Relaxed structures: Na2AlH5

In Na2AlH5, every Al atom was replaced by Sc, Ga or In. Each began in the structure of Na2AlH5, and the atoms and the lattice relaxed within its symmetry.

Na2AlH5 (P4/mmm), unstable to distortion according to a learned potential, relaxed in PBEsol (our DFT code):
{"group": "P4/mmm", "cell": {"a": 5.322, "c": 3.403}, "sites": [["Al", "1a", 0, 0, 0], ["H", "1b", 0, 0, 0.5], ["H", "4j", 0.2317, 0.2317, 0], ["Na", "2e", 0, 0.5, 0.5]]}

Na2AlH5 (P4/mmm), unstable to distortion according to a learned potential, relaxed in AM05 (VASP):
{"group": "P4/mmm", "cell": {"a": 5.381, "c": 3.424}, "sites": [["Al", "1a", 0, 0, 0], ["H", "1b", 0, 0, 0.5], ["H", "4j", 0.2297, 0.2297, 0], ["Na", "2e", 0, 0.5, 0.5]]}

Na2AlH5 (P4/mmm), unstable to distortion according to a learned potential, relaxed in N12 (VASP):
{"group": "P4/mmm", "cell": {"a": 5.288, "c": 3.366}, "sites": [["Al", "1a", 0, 0, 0], ["H", "1b", 0, 0, 0.5], ["H", "4j", 0.2297, 0.2297, 0], ["Na", "2e", 0, 0.5, 0.5]]}

Na2AlH5 (P4/mmm), unstable to distortion according to a learned potential, relaxed in SCAN (GPAW):
{"group": "P4/mmm", "cell": {"a": 5.316, "c": 3.376}, "sites": [["Al", "1a", 0, 0, 0], ["H", "1b", 0, 0, 0.5], ["H", "4j", 0.2298, 0.2298, 0], ["Na", "2e", 0, 0.5, 0.5]]}

Na2AlH5 (P4/mmm), unstable to distortion according to a learned potential, relaxed in r2SCAN0 (our DFT code):
{"group": "P4/mmm", "cell": {"a": 5.324, "c": 3.373}, "sites": [["Al", "1a", 0, 0, 0], ["H", "1b", 0, 0, 0.5], ["H", "4j", 0.229, 0.229, 0], ["Na", "2e", 0, 0.5, 0.5]]}

Na2AlH5 (P4/mmm), unstable to distortion according to a learned potential, relaxed in LDA (SIESTA):
{"group": "P4/mmm", "cell": {"a": 5.203, "c": 3.383}, "sites": [["Al", "1a", 0, 0, 0], ["H", "1b", 0, 0, 0.5], ["H", "4j", 0.2369, 0.2369, 0], ["Na", "2e", 0, 0.5, 0.5]]}

Na2ScH5 (P4/mmm), unstable to distortion according to a learned potential, relaxed in PBEsol (our DFT code):
{"group": "P4/mmm", "cell": {"a": 5.817, "c": 3.704}, "sites": [["H", "1b", 0, 0, 0.5], ["H", "4j", 0.2376, 0.2376, 0], ["Na", "2e", 0, 0.5, 0.5], ["Sc", "1a", 0, 0, 0]]}

Na2ScH5 (P4/mmm), unstable to distortion according to a learned potential, relaxed in r2SCAN (our DFT code):
{"group": "P4/mmm", "cell": {"a": 5.863, "c": 3.718}, "sites": [["H", "1b", 0, 0, 0.5], ["H", "4j", 0.2358, 0.2358, 0], ["Na", "2e", 0, 0.5, 0.5], ["Sc", "1a", 0, 0, 0]]}

Na2ScH5 (P4/mmm), unstable to distortion according to a learned potential, relaxed in AM05 (VASP):
{"group": "P4/mmm", "cell": {"a": 5.892, "c": 3.729}, "sites": [["H", "1b", 0, 0, 0.5], ["H", "4j", 0.2353, 0.2353, 0], ["Na", "2e", 0, 0.5, 0.5], ["Sc", "1a", 0, 0, 0]]}

Na2ScH5 (P4/mmm), unstable to distortion according to a learned potential, relaxed in N12 (VASP):
{"group": "P4/mmm", "cell": {"a": 5.804, "c": 3.675}, "sites": [["H", "1b", 0, 0, 0.5], ["H", "4j", 0.2356, 0.2356, 0], ["Na", "2e", 0, 0.5, 0.5], ["Sc", "1a", 0, 0, 0]]}

Na2ScH5 (P4/mmm), unstable to distortion according to a learned potential, relaxed in SCAN (GPAW):
{"group": "P4/mmm", "cell": {"a": 5.833, "c": 3.705}, "sites": [["H", "1b", 0, 0, 0.5], ["H", "4j", 0.2365, 0.2365, 0], ["Na", "2e", 0, 0.5, 0.5], ["Sc", "1a", 0, 0, 0]]}

Na2ScH5 (P4/mmm), unstable to distortion according to a learned potential, relaxed in r2SCAN0 (our DFT code):
{"group": "P4/mmm", "cell": {"a": 5.853, "c": 3.716}, "sites": [["H", "1b", 0, 0, 0.5], ["H", "4j", 0.2356, 0.2356, 0], ["Na", "2e", 0, 0.5, 0.5], ["Sc", "1a", 0, 0, 0]]}

Na2ScH5 (P4/mmm), unstable to distortion according to a learned potential, relaxed in LDA (SIESTA):
{"group": "P4/mmm", "cell": {"a": 5.706, "c": 3.663}, "sites": [["H", "1b", 0, 0, 0.5], ["H", "4j", 0.241, 0.241, 0], ["Na", "2e", 0, 0.5, 0.5], ["Sc", "1a", 0, 0, 0]]}

Na2GaH5 (P4/mmm), unstable to distortion according to a learned potential, relaxed in PBEsol (our DFT code):
{"group": "P4/mmm", "cell": {"a": 5.3, "c": 3.434}, "sites": [["Ga", "1a", 0, 0, 0], ["H", "1b", 0, 0, 0.5], ["H", "4j", 0.2346, 0.2346, 0], ["Na", "2e", 0, 0.5, 0.5]]}

Na2GaH5 (P4/mmm), unstable to distortion according to a learned potential, relaxed in r2SCAN (our DFT code):
{"group": "P4/mmm", "cell": {"a": 5.321, "c": 3.423}, "sites": [["Ga", "1a", 0, 0, 0], ["H", "1b", 0, 0, 0.5], ["H", "4j", 0.2321, 0.2321, 0], ["Na", "2e", 0, 0.5, 0.5]]}

Na2GaH5 (P4/mmm), unstable to distortion according to a learned potential, relaxed in AM05 (VASP):
{"group": "P4/mmm", "cell": {"a": 5.362, "c": 3.451}, "sites": [["Ga", "1a", 0, 0, 0], ["H", "1b", 0, 0, 0.5], ["H", "4j", 0.2322, 0.2322, 0], ["Na", "2e", 0, 0.5, 0.5]]}

Na2GaH5 (P4/mmm), unstable to distortion according to a learned potential, relaxed in N12 (VASP):
{"group": "P4/mmm", "cell": {"a": 5.308, "c": 3.415}, "sites": [["Ga", "1a", 0, 0, 0], ["H", "1b", 0, 0, 0.5], ["H", "4j", 0.2321, 0.2321, 0], ["Na", "2e", 0, 0.5, 0.5]]}

Na2GaH5 (P4/mmm), unstable to distortion according to a learned potential, relaxed in SCAN (GPAW):
{"group": "P4/mmm", "cell": {"a": 5.31, "c": 3.451}, "sites": [["Ga", "1a", 0, 0, 0], ["H", "1b", 0, 0, 0.5], ["H", "4j", 0.2351, 0.2351, 0], ["Na", "2e", 0, 0.5, 0.5]]}

Na2GaH5 (P4/mmm), unstable to distortion according to a learned potential, relaxed in r2SCAN0 (our DFT code):
{"group": "P4/mmm", "cell": {"a": 5.311, "c": 3.42}, "sites": [["Ga", "1a", 0, 0, 0], ["H", "1b", 0, 0, 0.5], ["H", "4j", 0.232, 0.232, 0], ["Na", "2e", 0, 0.5, 0.5]]}

Na2GaH5 (P4/mmm), unstable to distortion according to a learned potential, relaxed in LDA (SIESTA):
{"group": "P4/mmm", "cell": {"a": 5.172, "c": 3.408}, "sites": [["Ga", "1a", 0, 0, 0], ["H", "1b", 0, 0, 0.5], ["H", "4j", 0.2407, 0.2407, 0], ["Na", "2e", 0, 0.5, 0.5]]}

Na2InH5 (P4/mmm), unstable to distortion according to a learned potential, relaxed in HSE06 (our DFT code):
{"group": "P4/mmm", "cell": {"a": 5.653, "c": 3.736}, "sites": [["H", "1b", 0, 0, 0.5], ["H", "4j", 0.2417, 0.2417, 0], ["In", "1a", 0, 0, 0], ["Na", "2e", 0, 0.5, 0.5]]}

Na2InH5 (P4/mmm), unstable to distortion according to a learned potential, relaxed in r2SCAN (our DFT code):
{"group": "P4/mmm", "cell": {"a": 5.63, "c": 3.721}, "sites": [["H", "1b", 0, 0, 0.5], ["H", "4j", 0.2425, 0.2425, 0], ["In", "1a", 0, 0, 0], ["Na", "2e", 0, 0.5, 0.5]]}

Na2InH5 (P4/mmm), unstable to distortion according to a learned potential, relaxed in AM05 (VASP):
{"group": "P4/mmm", "cell": {"a": 5.657, "c": 3.741}, "sites": [["H", "1b", 0, 0, 0.5], ["H", "4j", 0.2425, 0.2425, 0], ["In", "1a", 0, 0, 0], ["Na", "2e", 0, 0.5, 0.5]]}

Na2InH5 (P4/mmm), unstable to distortion according to a learned potential, relaxed in N12 (VASP):
{"group": "P4/mmm", "cell": {"a": 5.61, "c": 3.695}, "sites": [["H", "1b", 0, 0, 0.5], ["H", "4j", 0.2419, 0.2419, 0], ["In", "1a", 0, 0, 0], ["Na", "2e", 0, 0.5, 0.5]]}

Na2InH5 (P4/mmm), unstable to distortion according to a learned potential, relaxed in SCAN (GPAW):
{"group": "P4/mmm", "cell": {"a": 5.593, "c": 3.703}, "sites": [["H", "1b", 0, 0, 0.5], ["H", "4j", 0.2432, 0.2432, 0], ["In", "1a", 0, 0, 0], ["Na", "2e", 0, 0.5, 0.5]]}

Na2InH5 (P4/mmm), unstable to distortion according to a learned potential, relaxed in r2SCAN0 (our DFT code):
{"group": "P4/mmm", "cell": {"a": 5.62, "c": 3.715}, "sites": [["H", "1b", 0, 0, 0.5], ["H", "4j", 0.2419, 0.2419, 0], ["In", "1a", 0, 0, 0], ["Na", "2e", 0, 0.5, 0.5]]}

Na2GaH5 (P4/mmm), held on the lattice of Na2AlH5, relaxed in HSE06 (our DFT code):
{"group": "P4/mmm", "cell": {"a": 5.357, "c": 3.395}, "sites": [["Ga", "1a", 0, 0, 0], ["H", "1b", 0, 0, 0.5], ["H", "4j", 0.2319, 0.2319, 0], ["Na", "2e", 0, 0.5, 0.5]]}

Na2GaH5 (P4/mmm), held on the lattice of Na2AlH5, relaxed in PBEsol (our DFT code):
{"group": "P4/mmm", "cell": {"a": 5.322, "c": 3.403}, "sites": [["Ga", "1a", 0, 0, 0], ["H", "1b", 0, 0, 0.5], ["H", "4j", 0.234, 0.234, 0], ["Na", "2e", 0, 0.5, 0.5]]}

Na2GaH5 (P4/mmm), held on the lattice of Na2AlH5, relaxed in r2SCAN (our DFT code):
{"group": "P4/mmm", "cell": {"a": 5.339, "c": 3.384}, "sites": [["Ga", "1a", 0, 0, 0], ["H", "1b", 0, 0, 0.5], ["H", "4j", 0.2317, 0.2317, 0], ["Na", "2e", 0, 0.5, 0.5]]}

Na2GaH5 (P4/mmm), held on the lattice of Na2AlH5, relaxed in AM05 (VASP):
{"group": "P4/mmm", "cell": {"a": 5.381, "c": 3.424}, "sites": [["Ga", "1a", 0, 0, 0], ["H", "1b", 0, 0, 0.5], ["H", "4j", 0.2316, 0.2316, 0], ["Na", "2e", 0, 0.5, 0.5]]}

Na2GaH5 (P4/mmm), held on the lattice of Na2AlH5, relaxed in N12 (VASP):
{"group": "P4/mmm", "cell": {"a": 5.288, "c": 3.366}, "sites": [["Ga", "1a", 0, 0, 0], ["H", "1b", 0, 0, 0.5], ["H", "4j", 0.2331, 0.2331, 0], ["Na", "2e", 0, 0.5, 0.5]]}

Na2GaH5 (P4/mmm), held on the lattice of Na2AlH5, relaxed in SCAN (GPAW):
{"group": "P4/mmm", "cell": {"a": 5.317, "c": 3.377}, "sites": [["Ga", "1a", 0, 0, 0], ["H", "1b", 0, 0, 0.5], ["H", "4j", 0.2353, 0.2353, 0], ["Na", "2e", 0, 0.5, 0.5]]}

Na2GaH5 (P4/mmm), held on the lattice of Na2AlH5, relaxed in r2SCAN0 (our DFT code):
{"group": "P4/mmm", "cell": {"a": 5.324, "c": 3.373}, "sites": [["Ga", "1a", 0, 0, 0], ["H", "1b", 0, 0, 0.5], ["H", "4j", 0.2317, 0.2317, 0], ["Na", "2e", 0, 0.5, 0.5]]}

Na2GaH5 (P4/mmm), held on the lattice of Na2AlH5, relaxed in LDA (SIESTA):
{"group": "P4/mmm", "cell": {"a": 5.203, "c": 3.383}, "sites": [["Ga", "1a", 0, 0, 0], ["H", "1b", 0, 0, 0.5], ["H", "4j", 0.2397, 0.2397, 0], ["Na", "2e", 0, 0.5, 0.5]]}
